Relaxed surfaces of Cs2Cd3S4 (Ccce)

Miller indices refer to the conventional cell with roughly a = 6.2 Å, b = 14.3 Å, c = 11.8 Å. A slab's termination, or an adsorbate's site, needn't be the most stable one. Unless it was free, the lattice is the bulk crystal's, which may come from another functional.

A (010) slab (12 Cd, 8 Cs and 16 S atoms), relaxed in r2SCAN+rVV10:
36
Lattice="6.2572 0 0 0 11.7054 0 0 0 30.6466" pbc="T T F"
Cs 1.822 4.605 8.665
Cs 1.306 10.458 8.665
S 4.923 4.253 10.244
S 4.463 10.105 10.244
S 1.879 1.627 10.279
S 1.25 7.48 10.279
Cd 0.018 2.483 11.679
Cd 3.111 8.335 11.679
Cd 3.217 0.017 11.753
Cd 3.211 3.33 11.843
Cd 6.168 5.87 11.753
Cd 6.174 9.183 11.843
S 1.357 4.3 13.197
S 1.772 10.153 13.197
S 4.564 1.562 13.27
S 4.821 7.415 13.27
Cs 1.53 1.398 15.262
Cs 1.598 7.251 15.262
Cs 4.727 4.454 15.384
Cs 4.659 10.307 15.384
S 4.9 1.552 17.45
S 1.693 4.29 17.376
S 4.485 7.405 17.45
S 1.436 10.143 17.376
Cd 3.046 2.523 18.804
Cd 0.083 8.375 18.804
Cd 3.04 5.836 18.894
Cd 0.089 11.689 18.894
Cd 6.239 3.37 18.968
Cd 3.146 9.223 18.968
S 1.334 1.6 20.403
S 4.379 4.226 20.367
S 1.794 7.453 20.403
S 5.007 10.078 20.367
Cs 4.435 1.248 21.981
Cs 4.951 7.1 21.981

A (010) slab (12 Cd, 8 Cs and 16 S atoms), relaxed in r2SCAN+rVV10 with the first 14 atoms held:
36
Lattice="6.2572 0 0 0 11.7054 0 0 0 28.5683" pbc="T T F"
Cs 1.564 1.39 13.245
Cs 4.693 4.463 13.245
Cs 1.564 7.242 13.245
Cs 4.693 10.316 13.245
S 4.898 1.575 15.323
S 1.77 4.278 15.323
S 4.487 7.427 15.323
S 1.359 10.131 15.323
Cd 0 0 16.812
Cd 3.129 2.512 16.812
Cd 0 3.341 16.812
Cd 3.129 5.853 16.812
Cd 0 8.365 16.812
Cd 3.129 9.193 16.812
S 1.805 1.58 8.551
S 4.934 4.273 8.551
S 1.323 7.433 8.551
S 4.452 10.125 8.551
Cd 6.106 2.373 9.762
Cd 2.978 3.48 9.762
Cd 3.28 8.225 9.762
Cd 0.151 9.333 9.762
Cd 3.129 0 9.957
Cd 0 5.853 9.957
S 4.531 1.54 11.512
S 1.403 4.312 11.512
S 4.855 7.393 11.512
S 1.726 10.165 11.512
S 1.39 1.554 18.417
S 4.518 4.299 18.417
S 1.739 7.407 18.417
S 4.867 10.151 18.417
Cs 4.606 1.394 20.118
Cs 1.478 4.459 20.118
Cs 4.78 7.246 20.118
Cs 1.651 10.312 20.118

A (001) slab (12 Cd, 8 Cs and 16 S atoms), relaxed in r2SCAN+rVV10:
36
Lattice="6.2572 0 0 0 14.2666 0 0 0 28.0854" pbc="T T F"
Cs 4.698 3.563 9.411
Cs 1.559 10.704 9.411
S 1.566 1.636 9.777
S 1.565 5.495 9.773
S 4.693 8.772 9.773
S 4.692 12.63 9.777
Cd 0 0 10.676
Cd 3.129 0 10.694
Cd 0 7.133 10.675
Cd 3.129 7.133 10.679
S 4.69 5.727 12.545
S 1.567 8.539 12.545
S 4.69 1.405 12.55
Cs 1.564 3.566 12.621
Cs 4.693 10.701 12.621
S 1.567 12.861 12.55
Cd 0 0 14.042
Cd 0 7.133 14.035
Cd 3.129 7.133 14.043
Cd 3.129 0 14.05
S 1.561 1.406 15.54
Cs 4.693 3.567 15.464
S 1.562 5.728 15.535
S 4.695 8.539 15.535
Cs 1.564 10.699 15.464
S 4.696 12.861 15.54
Cd 0 0 17.407
Cd 3.129 0 17.411
Cd 0 7.133 17.391
Cd 3.129 7.133 17.41
S 4.693 1.639 18.312
S 4.694 5.497 18.309
S 1.563 8.77 18.309
S 1.564 12.628 18.312
Cs 1.57 3.571 18.674
Cs 4.687 10.696 18.674

A (011) slab (18 Cd, 12 Cs and 24 S atoms), relaxed in r2SCAN+rVV10:
54
Lattice="6.2572 0 0 0 18.454 0 0 0 29.7522" pbc="T T F"
S 1.673 3.275 8.173
S 4.584 12.502 8.173
Cs 1.46 0.023 9.136
Cs 4.797 9.25 9.136
Cd 6.169 4.225 9.369
Cd 0.088 13.452 9.369
Cd 3.111 3.717 10.142
Cd 3.146 12.944 10.142
S 4.628 5.769 10.28
S 1.629 14.996 10.28
S 4.541 1.523 10.542
S 1.716 10.75 10.542
Cs 1.619 7.269 11.638
Cs 4.638 16.496 11.638
Cd 0.002 2.001 12.306
Cd 6.255 11.228 12.306
S 1.751 3.79 12.397
S 4.506 13.017 12.397
S 4.867 8.993 12.708
S 1.39 18.22 12.708
Cd 3.142 1.577 12.802
Cd 3.115 10.804 12.802
Cs 4.679 5.476 13.78
Cs 1.578 14.703 13.78
S 4.881 2.019 14.573
S 1.376 11.247 14.573
Cd 6.225 9.119 14.876
Cd 0.032 18.346 14.876
S 1.376 6.992 15.179
S 4.881 16.219 15.179
Cs 1.578 3.536 15.973
Cs 4.679 12.763 15.973
S 1.39 0.018 17.044
Cd 3.115 7.435 16.95
S 4.867 9.245 17.044
Cd 3.142 16.662 16.95
S 4.506 5.222 17.355
Cd 6.255 7.01 17.446
S 1.751 14.449 17.355
Cd 0.002 16.237 17.446
Cs 4.638 1.743 18.114
Cs 1.619 10.97 18.114
S 1.716 7.489 19.21
S 4.541 16.716 19.21
S 1.629 3.242 19.472
S 4.628 12.469 19.472
Cd 3.146 5.294 19.611
Cd 3.111 14.521 19.611
Cd 0.088 4.786 20.384
Cd 6.169 14.013 20.384
Cs 4.797 8.988 20.617
Cs 1.46 18.215 20.617
S 4.584 5.737 21.58
S 1.673 14.964 21.58

A (131) slab (18 Cd, 12 Cs and 24 S atoms), relaxed in r2SCAN+rVV10 with the first 24 atoms held:
54
Lattice="11.7888 0 0 4.9817 12.3025 0 0 0 27.1872" pbc="T T F"
Cs 12.702 3.081 11.365
S 8.79 2.793 11.653
Cd 6.807 4.403 11.792
Cd 9.298 10.555 11.792
S 7.316 12.165 11.932
Cs 15.192 11.877 12.22
S 11.28 11.941 12.622
Cd 4.316 1.431 12.82
Cd 6.807 7.582 12.82
S 4.497 8.509 13
S 9.117 8.439 13.218
Cs 12.702 8.65 13.166
Cs 10.211 5.143 14.021
S 13.795 5.354 13.97
S 6.626 5.284 14.187
Cd 1.825 0.06 14.367
Cd 4.316 6.211 14.367
S 11.632 1.852 14.565
Cs 7.72 1.916 14.967
S 3.808 1.628 15.255
Cd 1.825 3.238 15.395
Cd 4.316 9.389 15.395
S 14.123 10.999 15.534
Cs 10.211 10.712 15.822
S 7.395 1.064 8.328
Cd 14.204 11.664 8.542
Cs 3.765 0.637 8.568
S 11.306 0.795 8.814
Cd 9.439 2.313 9.308
S 14.207 9.407 9.375
S 9.57 9.661 9.407
Cd 11.876 8.704 9.487
Cs 5.92 9.784 9.676
S 6.923 6.534 10.418
Cs 3.351 6.262 10.546
S 11.581 6.401 10.478
Cd 9.283 7.293 10.676
Cd 6.791 1.258 10.763
S 4.8 2.999 10.952
S 6.324 10.794 16.236
Cd 11.139 0.232 16.424
Cd 13.629 6.5 16.511
Cs 7.773 7.531 16.641
S 11.332 7.392 16.709
S 4.201 7.258 16.769
Cs 5.204 4.009 17.511
Cd 11.036 5.089 17.7
S 13.343 4.132 17.78
S 8.705 4.386 17.813
Cd 13.473 11.48 17.879
S 6.625 0.696 18.373
Cs 2.377 0.853 18.619
Cd 8.708 2.129 18.645
S 10.536 0.426 18.859
